Relaxed structures from a DFT study of interstitial H near the interface of Si3N4 on Si(001)

They can include metastable forms and reference structures, such as a clean host or a free molecule. Learned potentials proposed many of the starting structures, and made any amorphous part.

A periodic cell (H19N72Si163, net moment 1 μB), relaxed in r2SCAN:
254
Lattice="11.5491 0 0 0 11.5491 0 0.5542 0.4135 28.1478" pbc="T T T"
N 6.869 3.531 0.027
Si 6.569 8.952 0.039
N 11.408 5.028 0.091
N 6.565 10.639 0.119
H 0.113 5.993 0.268
N 4.044 3.935 0.462
N 4.163 0.215 0.566
Si 9.72 0.465 0.801
Si 9.929 4.56 0.978
Si 9.723 8.473 0.971
Si 2.488 3.458 1.141
Si 5.646 3.797 1.211
Si 2.556 11.518 1.232
Si 2.818 7.736 1.319
Si 5.651 11.414 1.407
Si 5.212 7.842 1.539
Si 9.971 2.378 2.226
Si 2.136 5.671 2.331
Si 9.773 6.397 2.37
Si 5.883 5.815 2.497
Si 9.634 10.212 2.485
Si 5.995 1.913 2.569
Si 2.165 9.642 2.578
Si 2.275 1.801 2.697
Si 5.723 9.681 2.929
Si 8.027 2.175 3.726
Si 0.201 6.084 3.684
Si 0.219 2.161 3.787
Si 7.865 6.076 3.757
Si 0.101 9.898 3.773
Si 3.97 5.775 3.884
Si 7.83 9.863 3.96
Si 4.151 1.928 4.051
Si 3.845 9.736 4.219
Si 0.234 4.142 5.079
Si 7.887 4.107 5.09
Si 0.171 7.936 5.142
Si 0.167 0.238 5.205
Si 7.898 0.284 5.237
Si 7.852 7.896 5.241
Si 4.05 3.926 5.295
Si 3.951 7.701 5.318
Si 4.008 0.123 5.495
H 9.89 2.53 5.596
Si 9.833 3.936 6.424
Si 9.811 7.827 6.548
Si 9.812 0.166 6.624
Si 2.075 4.037 6.567
Si 6.012 4.037 6.564
Si 2.024 7.847 6.615
Si 5.931 7.838 6.601
Si 2.017 0.201 6.692
Si 6.014 0.184 6.689
Si 9.814 5.912 7.931
Si 5.977 2.147 7.982
Si 9.81 2.113 7.984
Si 2.039 2.153 7.987
Si 2.058 5.934 7.964
Si 5.965 5.933 7.964
Si 9.807 9.737 7.954
Si 2.07 9.765 7.979
Si 5.972 9.753 7.978
Si 7.892 2.143 9.346
Si 4.008 2.155 9.297
Si 7.89 5.933 9.309
Si 11.71 5.916 9.334
Si 4.009 5.957 9.293
Si 7.885 9.725 9.342
Si 4.02 9.771 9.31
Si 11.702 2.144 9.376
Si 11.717 9.732 9.354
Si 4.017 0.182 10.597
Si 7.889 0.166 10.612
Si 11.72 0.159 10.635
Si 3.999 4.069 10.686
Si 7.877 4.064 10.729
Si 4.016 7.844 10.705
Si 7.875 7.806 10.741
Si 11.726 7.805 10.747
Si 11.721 4.058 10.756
Si 5.947 0.213 11.928
Si 2.108 0.195 11.964
Si 9.799 11.664 11.971
Si 2.116 4.077 12.107
Si 5.911 4.082 12.052
Si 9.798 4.067 12.099
Si 2.119 7.823 12.125
Si 5.919 7.82 12.104
Si 9.797 7.775 12.11
Si 5.883 2.119 13.316
Si 9.808 2.052 13.27
Si 2.075 9.847 13.336
Si 5.977 9.861 13.282
Si 2.148 2.096 13.357
Si 9.797 9.75 13.358
Si 2.144 5.927 13.61
Si 5.881 5.908 13.568
Si 9.804 5.913 13.6
Si 7.855 2.014 14.531
Si 11.729 2.017 14.597
Si 4.048 10.012 14.578
Si 7.864 9.732 14.681
Si 11.709 9.773 14.719
Si 4.028 2.186 14.795
Si 7.812 5.841 14.925
Si 11.764 5.921 14.993
Si 4.028 5.923 15.124
Si 7.853 11.714 15.926
Si 4.124 8.216 15.983
Si 11.644 11.72 16.025
Si 4.016 0.273 16.13
Si 7.873 3.737 16.078
Si 11.724 3.786 16.099
Si 7.774 7.862 16.152
Si 11.842 7.974 16.252
Si 4.001 3.8 16.576
H 9.615 9.785 17.134
Si 9.685 0.675 17.288
Si 9.803 3.15 17.283
Si 9.744 8.296 17.312
Si 2.362 8.677 17.403
Si 6.033 11.696 17.391
Si 1.995 11.784 17.404
Si 5.912 8.527 17.472
Si 6.18 3.215 17.644
Si 1.816 3.306 17.734
N 6.079 10.13 18.188
N 2.114 10.244 18.265
N 6.288 1.547 18.455
N 1.633 1.638 18.484
N 2.776 7.432 18.556
N 5.664 7.373 18.748
H 6.387 6.66 18.806
N 9.816 3.996 18.871
N 6.661 4.334 18.943
N 1.348 4.525 18.94
H 11.589 7.178 18.909
H 6.813 10.094 18.907
N 4.029 5.098 19.437
Si 4.186 6.832 19.413
N 11.135 9.888 19.445
Si 9.931 11.153 19.406
Si 1.36 7.33 19.549
Si 9.826 8.711 19.617
Si 8.238 4.066 19.669
Si 11.342 4.247 19.757
Si 1.248 10.147 19.798
Si 0.79 1.365 20.052
N 8.752 10.075 20.125
N 10.676 0.868 20.23
Si 6.429 1.683 20.215
Si 5.382 4.3 20.187
Si 2.482 4.891 20.266
H 10.055 1.651 20.408
N 7.838 2.617 20.611
N 1.638 8.731 20.557
N 5.118 2.703 20.697
N 0.515 2.924 20.656
N 1.756 6.329 20.824
N 1.598 11.533 20.812
H 4.014 10.253 20.869
N 9.305 7.758 20.988
H 6.138 8.659 21.039
N 8.405 5.046 21.084
N 4.167 7.172 21.188
N 10.963 5.066 21.268
N 6.004 0.559 21.502
Si 2.589 7.724 21.536
H 6.531 5.792 21.604
Si 8.358 9.213 21.603
N 5.794 5.1 21.665
Si 9.607 6.148 21.682
N 6.631 9.213 21.738
N 3.104 4.371 21.813
N 3.999 10.393 21.882
Si 11.261 3.486 22.043
Si 8.311 3.586 21.991
Si 4.897 1.793 22.153
Si 4.298 5.702 22.213
Si 2.664 11.471 22.231
Si 5.712 10.569 22.289
N 3.183 1.573 22.361
N 9.796 2.774 22.378
H 11.606 8.766 22.491
Si 2.517 3.104 22.835
H 11.037 11.566 22.798
N 11.319 7.971 23.051
N 2.423 8.077 23.121
N 0.832 3.039 23.215
N 8.976 9.536 23.232
N 9.301 6.413 23.417
N 8.003 3.805 23.704
N 5.453 2.032 23.811
Si 9.829 8.081 23.831
N 2.111 10.836 23.808
N 10.904 11.52 23.808
N 8.234 0.94 23.852
Si 9.117 2.41 23.9
N 4.229 5.944 23.917
Si 1.115 7.429 23.937
N 6.064 10.82 23.999
N 1.367 5.785 24.09
H 4.45 7.92 24.235
Si 9.24 11.078 24.176
Si 2.682 9.245 24.321
Si 6.6 0.879 24.439
N 3.092 3.526 24.374
H 0.604 5.271 24.521
Si 8.401 5.323 24.477
Si 2.835 5.2 24.744
N 4.316 8.818 24.69
Si 11.994 2.741 24.838
Si 0.811 11.537 24.773
N 7.053 6.298 24.884
Si 5.505 5.637 25.018
N 10.287 2.507 25.071
Si 4.478 2.793 25.066
N 1.417 8.431 25.332
Si 5.572 9.766 25.283
N 1.304 1.484 25.53
N 10.109 8.394 25.556
N 5.249 4.136 25.79
N 11.955 4.082 25.9
N 8.822 10.836 25.854
N 9.122 4.882 26.01
N 11.897 10.714 26.146
N 6.588 1.006 26.184
Si 10.314 3.72 26.249
N 3.936 1.728 26.31
N 6.995 8.838 26.279
Si 11.674 9.036 26.265
Si 6.779 7.074 26.442
Si 8.831 9.224 26.354
N 2.822 5.337 26.485
N 4.76 10.575 26.515
N 5.203 6.518 26.568
Si 2.317 1.715 26.936
Si 5.047 0.629 26.995
H 4.053 10.032 26.993
Si 8.013 11.939 27.029
Si 4.45 5.062 27.069
Si 1.424 4.574 27.157
H 10.269 3.256 27.633
Si 8.593 5.083 27.679
N 7.801 6.583 27.688
Si 12.005 11.079 27.825
N 9.044 1.331 27.899
N 2.066 3.18 27.934
H 2.99 8.34 28.038
N 11.611 9.25 28.032
N 2.046 11.882 27.991
H 7.763 2.977 28.121
H 8.393 7.313 28.074
N 8.851 9.002 28.064

A periodic cell (H19N72Si163, charge +1), relaxed in r2SCAN:
254
Lattice="11.5491 0 0 0 11.5491 0 0.5542 0.4135 28.1478" pbc="T T T"
N 6.873 3.538 0.027
Si 6.563 8.954 0.021
N 11.41 5.046 0.084
N 6.564 10.643 0.117
H 0.13 6.007 0.261
N 4.044 3.935 0.463
N 4.16 0.223 0.571
Si 9.724 0.468 0.77
Si 9.911 4.61 0.94
Si 9.717 8.486 0.958
Si 2.488 3.457 1.13
Si 5.65 3.803 1.208
Si 2.553 11.499 1.216
Si 2.828 7.715 1.309
Si 5.652 11.412 1.404
Si 5.221 7.834 1.531
Si 9.912 2.426 2.142
Si 2.136 5.664 2.338
Si 9.766 6.414 2.37
Si 5.891 5.811 2.501
Si 9.624 10.226 2.475
Si 6 1.915 2.569
Si 2.188 9.623 2.567
Si 2.304 1.787 2.693
Si 5.723 9.675 2.92
Si 0.231 2.442 3.579
Si 8.04 2.17 3.73
Si 0.191 6.093 3.681
Si 0.102 9.835 3.721
Si 7.875 6.055 3.768
Si 3.975 5.773 3.884
Si 7.829 9.841 3.952
Si 4.163 1.935 4.069
Si 3.853 9.723 4.219
H 11.343 1.283 4.602
Si 7.928 4.086 5.116
Si 0.189 4.193 5.137
Si 7.905 0.259 5.223
Si 0.172 7.922 5.162
Si 7.854 7.882 5.245
Si 4.058 3.934 5.305
Si 3.959 7.693 5.322
Si 0.186 11.469 5.4
Si 4.033 0.11 5.488
Si 9.82 4.048 6.519
Si 2.079 4.035 6.57
Si 6.026 4.03 6.57
Si 2.035 7.839 6.621
Si 5.936 7.833 6.608
Si 9.805 7.842 6.563
Si 9.765 0.128 6.676
Si 6.03 0.181 6.696
Si 2.087 0.19 6.753
Si 9.824 2.142 7.93
Si 9.815 5.934 7.949
Si 5.983 2.144 7.985
Si 2.037 2.166 8.007
Si 2.059 5.929 7.976
Si 5.972 5.928 7.969
Si 2.081 9.736 8.013
Si 5.977 9.747 7.984
Si 9.791 9.716 8.006
Si 7.912 2.142 9.325
Si 4.016 2.153 9.305
Si 7.888 5.939 9.324
Si 11.714 5.925 9.349
Si 4.015 5.952 9.298
Si 4.035 9.763 9.331
Si 11.688 2.144 9.37
Si 7.868 9.718 9.376
Si 11.72 9.732 9.377
Si 4.019 0.182 10.605
Si 7.893 0.177 10.614
Si 11.718 0.167 10.641
Si 4.001 4.067 10.692
Si 7.884 4.058 10.726
Si 4.02 7.834 10.718
Si 11.718 4.058 10.758
Si 7.868 7.799 10.765
Si 11.73 7.804 10.766
Si 5.951 0.22 11.932
Si 2.107 0.199 11.968
Si 9.799 11.665 11.978
Si 2.115 4.075 12.108
Si 5.917 4.079 12.053
Si 9.798 4.066 12.103
Si 2.123 7.823 12.137
Si 5.917 7.816 12.123
Si 9.797 7.775 12.123
Si 5.882 2.122 13.322
Si 9.807 2.053 13.275
Si 2.075 9.85 13.339
Si 5.977 9.865 13.285
Si 2.148 2.097 13.361
Si 9.797 9.752 13.364
Si 2.144 5.924 13.615
Si 5.881 5.902 13.576
Si 9.804 5.912 13.607
Si 7.854 2.014 14.534
Si 11.729 2.018 14.599
Si 4.047 10.018 14.58
Si 7.863 9.734 14.684
Si 11.709 9.775 14.722
Si 4.027 2.189 14.798
Si 7.812 5.84 14.93
Si 11.765 5.921 14.997
Si 4.027 5.919 15.129
Si 7.851 11.715 15.928
Si 4.123 8.217 15.981
Si 11.643 11.722 16.027
Si 4.015 0.277 16.132
Si 7.871 3.737 16.079
Si 11.723 3.787 16.1
Si 7.771 7.862 16.153
Si 11.842 7.976 16.253
Si 3.998 3.802 16.58
H 9.614 9.787 17.128
Si 9.684 0.678 17.288
Si 9.802 3.15 17.282
Si 9.742 8.3 17.309
Si 2.361 8.68 17.402
Si 6.031 11.697 17.393
Si 1.993 11.786 17.405
Si 5.91 8.528 17.473
Si 6.176 3.215 17.642
Si 1.813 3.307 17.734
N 6.075 10.13 18.188
N 2.112 10.246 18.263
N 6.285 1.549 18.453
N 1.63 1.64 18.483
N 2.772 7.435 18.554
N 5.662 7.373 18.745
H 6.383 6.659 18.801
N 9.814 3.998 18.868
N 6.656 4.337 18.939
N 1.345 4.528 18.937
H 11.584 7.179 18.907
H 6.806 10.094 18.91
N 4.025 5.1 19.436
Si 4.183 6.833 19.409
N 11.131 9.893 19.443
Si 9.928 11.158 19.405
Si 1.355 7.332 19.546
Si 9.823 8.717 19.613
Si 8.234 4.069 19.663
Si 11.339 4.251 19.754
Si 1.244 10.149 19.795
Si 0.785 1.369 20.051
N 8.747 10.08 20.121
N 10.671 0.873 20.23
Si 6.425 1.686 20.212
Si 5.379 4.303 20.184
Si 2.478 4.893 20.263
H 10.05 1.657 20.402
N 7.834 2.62 20.606
N 1.633 8.733 20.555
N 5.114 2.706 20.694
N 0.513 2.929 20.656
N 1.752 6.331 20.822
N 1.593 11.536 20.809
H 4.006 10.246 20.869
N 9.301 7.764 20.984
H 6.128 8.655 21.046
N 8.399 5.051 21.077
N 4.164 7.175 21.185
N 10.959 5.071 21.264
N 6 0.563 21.501
Si 2.586 7.726 21.53
H 6.524 5.798 21.599
Si 8.351 9.217 21.595
N 5.79 5.102 21.664
Si 9.601 6.152 21.672
N 6.625 9.216 21.736
N 3.099 4.374 21.812
N 3.994 10.395 21.88
Si 11.255 3.491 22.04
Si 8.304 3.591 21.984
Si 4.891 1.797 22.147
Si 4.293 5.704 22.208
Si 2.66 11.474 22.224
Si 5.706 10.573 22.283
N 3.177 1.576 22.36
N 9.79 2.782 22.377
H 11.602 8.76 22.471
Si 2.51 3.107 22.831
H 11.03 11.579 22.791
N 11.315 7.977 23.047
N 2.42 8.078 23.117
N 0.825 3.043 23.216
N 8.969 9.542 23.228
N 9.292 6.421 23.408
N 7.992 3.811 23.698
N 5.445 2.037 23.809
Si 9.823 8.086 23.819
N 2.106 10.84 23.805
N 10.898 11.53 23.801
N 8.227 0.946 23.85
Si 9.107 2.418 23.894
N 4.22 5.946 23.914
Si 1.11 7.431 23.929
N 6.056 10.826 23.995
N 1.359 5.788 24.089
H 4.444 7.927 24.236
Si 9.234 11.084 24.166
Si 2.675 9.249 24.314
Si 6.592 0.885 24.431
N 3.083 3.527 24.375
H 0.592 5.273 24.507
Si 8.388 5.333 24.459
Si 2.827 5.202 24.739
N 4.308 8.823 24.694
Si 11.984 2.743 24.835
Si 0.805 11.54 24.761
N 7.041 6.308 24.875
Si 5.496 5.64 25.01
N 10.275 2.513 25.069
Si 4.472 2.798 25.06
N 1.414 8.431 25.328
Si 5.562 9.776 25.277
N 1.293 1.486 25.532
N 10.103 8.395 25.549
N 5.247 4.138 25.789
N 8.82 10.842 25.849
N 11.945 4.082 25.904
N 9.111 4.896 25.994
N 11.891 10.713 26.135
N 6.581 1.01 26.18
Si 10.301 3.732 26.236
N 3.93 1.736 26.314
N 6.989 8.847 26.277
Si 11.668 9.034 26.251
Si 8.828 9.229 26.342
Si 6.766 7.083 26.429
N 2.818 5.334 26.484
N 4.759 10.58 26.522
N 5.194 6.521 26.566
Si 2.31 1.719 26.929
Si 5.043 0.637 26.991
H 4.029 10.044 26.973
Si 8.006 11.941 27.017
Si 4.448 5.063 27.062
Si 1.419 4.579 27.151
H 10.241 3.283 27.626
Si 8.578 5.1 27.654
N 7.782 6.594 27.683
Si 12.003 11.075 27.806
N 9.034 1.335 27.893
N 2.055 3.182 27.941
H 2.986 8.317 28.032
N 11.61 9.255 28.025
N 2.04 11.882 27.987
H 7.761 2.983 28.104
H 8.386 7.321 28.057
N 8.848 9.008 28.057

A periodic cell (H19N72Si163, net moment 1 μB), relaxed in r2SCAN:
254
Lattice="11.5491 0 0 0 11.5491 0 0.5542 0.4135 28.1478" pbc="T T T"
N 6.865 3.563 0.002
N 11.431 5.113 0.035
Si 6.565 8.96 0.036
N 6.565 10.648 0.117
H 0.141 6.081 0.182
N 4.035 3.961 0.448
N 4.165 0.226 0.571
Si 9.727 0.495 0.779
Si 9.972 4.63 0.934
Si 9.716 8.506 0.977
Si 2.484 3.48 1.14
Si 5.639 3.826 1.187
Si 2.555 11.531 1.238
Si 2.816 7.733 1.325
Si 5.658 11.424 1.405
Si 5.212 7.845 1.541
Si 10.072 2.469 2.101
Si 2.126 5.672 2.343
Si 9.779 6.423 2.376
Si 6 1.949 2.529
Si 5.889 5.818 2.504
Si 9.629 10.253 2.493
Si 2.161 9.645 2.574
Si 2.296 1.818 2.705
Si 5.712 9.689 2.931
Si 8.093 2.486 3.424
Si 0.188 6.063 3.704
Si 0.213 2.159 3.775
Si 7.877 6.067 3.765
Si 0.095 9.883 3.77
Si 3.97 5.771 3.884
Si 7.821 9.798 3.954
Si 4.184 1.931 4.058
Si 3.836 9.725 4.222
H 8.133 1.206 4.471
Si 0.19 4.109 5.108
Si 7.946 4.118 5.098
Si 0.142 0.224 5.19
Si 0.167 7.925 5.151
Si 4.052 3.924 5.299
Si 3.947 7.69 5.323
Si 7.852 7.867 5.252
Si 3.991 0.112 5.494
Si 7.842 11.493 5.522
Si 6.03 3.999 6.547
Si 9.835 4.035 6.512
Si 2.067 4.02 6.565
Si 2.02 7.837 6.622
Si 5.925 7.815 6.61
Si 9.811 7.84 6.563
Si 9.844 0.12 6.682
Si 1.995 0.194 6.689
Si 5.921 0.11 6.803
Si 9.805 2.134 7.928
Si 9.814 5.924 7.94
Si 2.034 2.142 7.989
Si 5.969 2.131 7.997
Si 2.055 5.918 7.965
Si 5.971 5.898 7.958
Si 5.929 9.685 8.048
Si 9.826 9.717 8.005
Si 2.061 9.754 7.986
Si 3.998 2.137 9.308
Si 7.904 2.131 9.328
Si 4.009 5.93 9.291
Si 7.887 5.928 9.317
Si 11.712 5.91 9.345
Si 11.684 2.132 9.358
Si 3.984 9.727 9.358
Si 7.879 9.712 9.362
Si 11.731 9.706 9.392
Si 4.009 0.163 10.608
Si 7.887 0.163 10.614
Si 11.715 11.703 10.636
Si 7.877 4.049 10.723
Si 3.991 4.05 10.693
Si 3.996 7.802 10.732
Si 11.714 4.041 10.752
Si 7.869 7.793 10.756
Si 11.735 7.781 10.775
Si 5.945 0.205 11.929
Si 2.099 0.186 11.97
Si 9.796 11.655 11.973
Si 2.106 4.062 12.111
Si 5.91 4.069 12.051
Si 9.794 4.056 12.099
Si 5.912 7.806 12.113
Si 9.795 7.762 12.121
Si 2.114 7.791 12.157
Si 9.804 2.042 13.271
Si 5.879 2.11 13.318
Si 2.071 9.834 13.339
Si 5.973 9.852 13.283
Si 2.143 2.084 13.363
Si 9.794 9.741 13.36
Si 2.136 5.903 13.63
Si 5.878 5.894 13.572
Si 9.801 5.9 13.605
Si 7.852 2.005 14.531
Si 11.724 2.009 14.599
Si 4.044 10.007 14.579
Si 7.86 9.724 14.681
Si 11.705 9.765 14.722
Si 4.025 2.18 14.797
Si 7.809 5.831 14.928
Si 11.756 5.909 15.004
Si 4.027 5.909 15.132
Si 7.849 11.706 15.926
Si 4.121 8.209 15.982
Si 11.64 11.713 16.027
Si 4.014 0.268 16.131
Si 7.87 3.728 16.077
Si 11.719 3.776 16.103
Si 7.77 7.855 16.152
Si 11.838 7.968 16.255
Si 4 3.794 16.579
H 9.609 9.781 17.132
Si 9.681 0.67 17.288
Si 9.8 3.142 17.284
Si 9.739 8.293 17.312
Si 2.358 8.676 17.401
Si 6.031 11.692 17.392
Si 1.992 11.781 17.403
Si 5.91 8.524 17.471
Si 6.178 3.209 17.641
Si 1.815 3.303 17.733
N 6.075 10.126 18.188
N 2.112 10.243 18.265
N 6.289 1.543 18.455
N 1.631 1.636 18.484
N 2.773 7.433 18.555
N 5.665 7.372 18.748
H 6.383 6.654 18.8
N 9.815 3.995 18.868
N 6.659 4.333 18.936
N 1.348 4.527 18.936
H 11.587 7.178 18.911
H 6.81 10.09 18.906
N 4.027 5.101 19.432
Si 4.185 6.834 19.409
N 11.133 9.891 19.445
Si 9.929 11.156 19.405
Si 1.358 7.332 19.549
Si 9.824 8.715 19.613
Si 8.236 4.069 19.663
Si 11.341 4.249 19.752
Si 1.246 10.148 19.797
Si 0.787 1.366 20.051
N 8.748 10.079 20.122
N 10.673 0.87 20.231
Si 6.429 1.685 20.213
Si 5.381 4.301 20.18
Si 2.481 4.894 20.261
H 10.053 1.653 20.407
N 7.836 2.621 20.607
N 1.635 8.732 20.557
N 5.117 2.705 20.693
N 0.514 2.927 20.652
N 1.756 6.331 20.823
N 1.596 11.535 20.811
H 4.013 10.254 20.869
N 9.304 7.764 20.985
H 6.136 8.664 21.04
N 8.404 5.053 21.076
N 4.166 7.176 21.183
N 10.962 5.071 21.261
N 6.004 0.563 21.502
Si 2.588 7.727 21.535
H 6.533 5.796 21.591
Si 8.357 9.219 21.6
N 5.796 5.104 21.656
Si 9.606 6.154 21.674
N 6.63 9.218 21.738
N 3.106 4.374 21.807
N 3.999 10.398 21.88
Si 11.259 3.491 22.038
Si 8.309 3.593 21.985
Si 4.896 1.798 22.149
Si 4.301 5.706 22.203
Si 2.664 11.475 22.227
Si 5.711 10.574 22.288
N 3.182 1.577 22.357
N 9.794 2.781 22.373
H 11.607 8.781 22.491
Si 2.517 3.108 22.828
H 11.038 11.576 22.797
N 11.32 7.985 23.049
N 2.424 8.086 23.12
N 0.832 3.044 23.21
N 8.975 9.547 23.229
N 9.303 6.424 23.408
N 8.001 3.816 23.697
N 5.45 2.038 23.809
Si 9.829 8.092 23.827
N 2.111 10.845 23.807
N 10.905 11.531 23.807
N 8.232 0.95 23.851
Si 9.114 2.421 23.895
N 4.232 5.954 23.904
Si 1.114 7.438 23.934
N 6.062 10.829 23.998
N 1.367 5.794 24.074
H 4.449 7.931 24.238
Si 9.24 11.089 24.173
Si 2.68 9.254 24.321
Si 6.597 0.888 24.437
N 3.093 3.534 24.366
H 0.606 5.276 24.503
Si 8.4 5.337 24.464
Si 2.837 5.21 24.725
N 4.313 8.829 24.694
Si 11.994 2.751 24.833
Si 0.813 11.549 24.771
N 7.054 6.314 24.871
Si 5.508 5.65 25.005
N 10.286 2.52 25.062
Si 4.478 2.805 25.062
N 1.415 8.438 25.332
Si 5.568 9.779 25.284
N 1.304 1.496 25.531
N 10.107 8.406 25.553
N 5.253 4.149 25.779
N 11.956 4.094 25.891
N 8.823 10.849 25.852
N 9.126 4.904 25.993
N 11.903 10.723 26.144
N 6.584 1.016 26.182
Si 10.312 3.739 26.233
N 3.934 1.749 26.317
N 6.993 8.853 26.276
Si 11.672 9.046 26.264
Si 6.781 7.088 26.43
Si 8.83 9.238 26.352
N 2.829 5.354 26.461
N 4.754 10.591 26.515
N 5.205 6.532 26.555
Si 2.312 1.738 26.939
Si 8.01 0.401 27.024
Si 5.043 0.644 26.997
H 4.045 10.048 26.989
Si 1.43 4.607 27.136
Si 4.45 5.079 27.052
H 10.251 3.274 27.612
Si 8.601 5.106 27.663
N 7.806 6.604 27.675
Si 12.006 11.094 27.82
N 9.037 1.347 27.892
N 2.055 3.212 27.933
H 2.985 8.327 28.042
N 11.607 9.27 28.034
N 2.043 11.906 27.997
H 7.746 3.005 28.086
H 8.399 7.335 28.059
N 8.85 9.018 28.063
